Relaxed structures: amorphous C65B18N17 at 2.510 g/cm³

A learned potential made each cell by melting and quenching, and DFT then relaxed it at 0 K.

A cell of the glass, at a fixed density (B17C64N17), relaxed in r2SCAN+rVV10:
98
Lattice="9.2352 0 0 0 9.2352 0 0 0 9.2352" pbc="T T T"
B 1.14 3.209 0.143
B 3.478 4.056 0.325
N 4.363 5.243 0.334
C 4.16 6.683 0.299
C 7.682 5.503 0.379
C 5.243 7.733 0.497
B 8.629 7.653 0.502
B 1.238 0.774 0.605
C 7.013 3.325 1.014
C 0.302 8.728 1.077
C 1.982 6.264 1.199
N 8.501 6.321 1.196
C 6.272 0.997 1.255
C 6.852 4.653 1.255
N 2.249 1.26 1.541
N 0.7 3.254 1.626
C 3.319 6.958 1.599
N 5.95 7.797 1.635
N 3.777 3.665 1.823
B 4.615 4.908 1.806
C 6.677 2.255 1.881
C 9.206 5.621 2.124
C 6.411 9.065 2.072
N 6.035 5.18 2.188
N 3.363 8.22 2.308
B 2.876 0.345 2.393
C 0.195 4.194 2.398
C 1.288 6.087 2.38
C 0.297 9.103 2.354
B 1.323 2.072 2.485
N 4.051 6.151 2.597
B 5.729 6.593 2.589
B 2.95 3.354 2.826
C 0.612 0.739 3.282
C 7.099 2.408 3.252
C 7.125 9.174 3.301
N 1.941 2.982 3.644
B 4.079 8.561 3.588
N 3.465 0.629 3.727
C 1.862 5.953 3.653
C 3.258 5.948 3.779
C 7.439 1.194 3.854
B 0.707 3.871 3.925
C 7.419 7.926 3.971
C 6.16 7.133 4.084
B 7.729 3.598 4.262
C 7.578 5.166 4.528
C 8.729 5.981 4.525
C 8.622 7.437 4.522
N 5.081 8.075 4.544
C 0.867 5.33 4.648
C 6.324 5.835 4.718
C 0.497 0.517 4.761
B 3.15 1.076 5.018
C 8.346 1.336 5.044
C 3.843 5.444 4.951
C 0.401 8.259 5.079
C 8.653 2.833 5.193
C 5.212 5.18 5.252
C 1.668 1.025 5.67
B 5.392 8.908 5.705
C 2.911 4.874 5.84
C 1.474 5.316 6.077
C 1.299 7.894 6.131
C 4.216 0.787 6.215
C 5.501 4.146 6.182
B 7.675 0.703 6.316
C 0.332 3.07 6.311
C 4.534 3.178 6.401
C 3.239 3.706 6.433
N 6.677 8.826 6.381
C 1.355 2.198 6.546
C 2.061 9.054 6.484
C 1.572 6.651 6.743
C 4.803 1.904 6.977
C 3.313 9.168 7.02
C 6.556 4.079 7.095
C 1 4.22 7.09
C 2.213 3.243 7.349
C 7.458 5.102 7.549
N 8.128 0.716 7.673
B 7.427 8.683 7.654
C 6.544 3.023 8.02
C 3.892 8.432 8.048
C 5.647 1.91 8.093
C 2.133 6.589 8.07
C 7.293 6.269 8.416
C 3.348 7.25 8.441
B 8.593 1.759 8.547
N 7.783 7.573 8.513
C 8.303 4.481 8.631
C 0.58 4.57 8.553
N 2.593 3.242 8.787
C 7.691 3.067 8.921
C 5.018 8.837 8.904
N 0.657 1.772 9.044
C 5.677 0.863 9.138
C 1.532 5.817 9.091

A cell of the glass, at a fixed density (B17C64N17), relaxed in r2SCAN+rVV10:
98
Lattice="9.2352 0 0 0 9.2352 0 0 0 9.2352" pbc="T T T"
B 6.942 6.542 0.057
N 2.35 7.331 0.113
N 4.239 5.826 0.163
B 3.753 7.169 0.249
C 4.225 1.599 0.36
C 7.542 2.07 0.477
C 4.423 8.492 0.525
C 7.065 3.328 0.775
N 4.349 3.552 0.833
N 1.281 5.23 0.943
C 0.061 0.427 1.148
B 1.522 6.712 1.148
B 4.175 4.902 1.228
C 1.538 2.781 1.275
N 7.344 7.05 1.382
C 8.323 1.322 1.517
C 4.597 2.327 1.522
C 1.681 4.147 1.662
C 4.945 8.474 1.926
C 0.742 7.587 2.01
C 1.059 9.006 2.015
C 7.152 3.83 2.119
B 6.473 7.933 2.112
B 8.577 6.925 2.185
C 2.028 1.988 2.433
C 2.132 0.513 2.527
C 4.965 1.939 2.747
N 6.326 4.768 2.837
C 3.851 5.097 2.804
C 8.48 1.904 2.898
C 8.147 3.308 2.938
C 3.876 7.784 2.9
C 4.802 0.463 2.951
C 2.393 4.337 2.982
C 3.547 6.539 3.349
N 7 8.524 3.323
C 2.545 2.877 3.423
C 5.075 4.322 3.376
C 3.347 9.175 3.383
N 8.36 6.279 3.483
B 6.089 0.259 3.837
C 1.604 5.308 3.876
C 4.963 2.906 3.966
B 7.232 5.27 3.956
C 8.933 1.531 4.235
C 8.439 4.082 4.184
C 0.148 5.327 4.226
B 8.026 7.735 4.183
C 2.371 6.427 4.258
C 3.533 2.557 4.404
C 3.182 0.204 4.862
N 6.371 1.111 5.003
B 8.958 2.864 4.971
C 5.931 2.409 5.119
N 6.519 6.003 5.087
C 9.184 8.358 5.066
C 0.114 0.493 5.244
C 6.925 7.266 5.192
C 2.001 7.319 5.256
C 3.449 1.477 5.401
C 0.163 5.845 5.621
C 2.767 8.441 5.721
C 0.605 7.255 5.924
B 5.463 5.604 5.958
N 6.38 8.124 6.05
N 5.101 4.256 6.149
B 6.721 0.327 6.175
N 0.307 2.716 6.255
C 6.073 3.191 6.267
B 0.542 1.35 6.642
C 3.677 1.629 6.827
C 0.178 5.11 6.765
N 4.883 6.431 6.991
C 0.363 3.748 7.098
C 2.966 8.553 7.099
C 4.184 4.173 7.19
B 5.811 7.462 7.242
C 0.639 7.338 7.546
C 3.64 0.423 7.627
C 7.195 0.671 7.568
C 3.809 2.9 7.577
C 6.705 3.059 7.628
C 0.438 5.902 7.918
B 4.381 5.483 7.984
B 2.087 7.712 8.038
C 7.202 1.86 8.235
B 7.611 8.586 8.198
C 0.871 1.271 8.263
N 9.036 8.307 8.327
C 0.782 3.668 8.427
N 6.561 7.648 8.42
N 6.865 5.312 8.585
C 6.792 4.044 8.733
C 0.358 0.207 8.937
C 3.95 2.765 8.944
C 0.806 5.008 8.923
C 4.127 0.364 9.013
C 1.138 2.503 9.108

A cell of the glass, at a fixed density (B19C66N17), relaxed in r2SCAN+rVV10:
102
Lattice="9.3517 0 0 0 9.3517 0 0 0 9.3517" pbc="T T T"
B 6.325 1.513 0.146
C 0.759 1.733 0.101
C 5.628 4.143 0.345
C 8.919 7.445 0.334
N 0.13 4.484 0.48
C 8.801 1.553 0.59
C 2.984 2.375 0.593
C 6.498 5.229 0.556
N 4.314 8.909 0.788
C 1.883 1.562 0.944
B 3.236 7.924 0.897
C 2.511 5.719 1.204
C 6.225 0.805 1.412
C 4.977 3.584 1.518
N 3.422 6.664 1.593
C 8.658 0.708 1.728
C 3.739 2.904 1.672
C 4.965 0.214 1.801
B 0.468 4.511 1.834
C 8.859 7.203 1.775
C 6.971 5.475 1.874
C 7.323 0.423 2.125
B 1.849 0.594 2.183
N 1.715 5.246 2.2
C 0.437 0.044 2.259
C 7.961 6.331 2.395
C 0.25 8.041 2.668
C 5.416 3.864 2.85
C 4.341 0.53 2.988
C 6.347 4.846 2.991
B 3.963 6.632 3.005
B 5.699 8.38 2.958
C 3.342 2.885 3.071
N 9.167 3.916 3.084
N 7.027 8.911 3.145
C 2.958 0.084 3.224
N 5.17 7.233 3.283
B 0.563 2.828 3.578
C 2.141 2.597 3.698
B 1.993 5.527 3.698
C 4.627 3.115 3.904
C 7.907 6.262 3.897
B 5.106 1.496 3.951
N 3.255 6.005 4.056
C 0.401 7.896 4.087
C 6.736 5.457 4.207
B 9.048 4.796 4.389
C 2.686 8.906 4.486
B 6.86 9.227 4.544
C 8.46 7.452 4.562
N 1.033 5.323 4.775
N 5.966 0.914 4.933
C 0.459 1.967 4.889
C 1.375 8.449 4.92
C 1.883 2.276 5.106
N 7.766 8.343 5.322
C 4.534 3.533 5.379
C 6.241 4.925 5.448
N 8.998 1.205 5.509
B 3.785 6.12 5.508
N 8.45 4.23 5.733
C 3.712 8.889 5.702
C 4.805 4.889 5.919
B 4.779 0.825 5.976
C 4.446 7.53 5.969
B 8.442 0.101 6.074
C 7.146 4.208 6.239
B 1.432 5.552 6.17
C 2.653 2.402 6.281
C 4.193 2.4 6.314
B 1.344 8.538 6.459
N 2.712 5.878 6.627
C 9.277 4.022 6.812
C 2.742 8.807 6.868
C 5.45 7.432 6.969
C 5.523 0.468 7.316
N 0.668 4.977 7.315
C 6.823 3.604 7.482
C 4.822 5.079 7.528
C 6.135 8.59 7.482
N 8.453 9.01 7.492
C 2.195 2.433 7.628
C 9.122 2.845 7.561
C 0.37 8.545 7.661
C 5.719 6.267 7.777
C 4.544 2.632 7.87
B 3.259 5.518 7.912
C 7.825 2.787 8.07
C 7.419 8.347 8.057
C 0.882 2.279 8.166
C 5.44 3.842 8.171
C 2.995 8.905 8.204
C 5.252 1.382 8.385
C 3.216 2.607 8.562
B 4.26 0.136 8.831
B 0.998 4.92 8.859
C 6.66 6.24 8.857
C 7.679 7.27 8.92
C 0.715 8.022 8.936
C 7.689 2.025 9.23
N 2.371 5.431 9.194
C 2.118 8.281 9.212
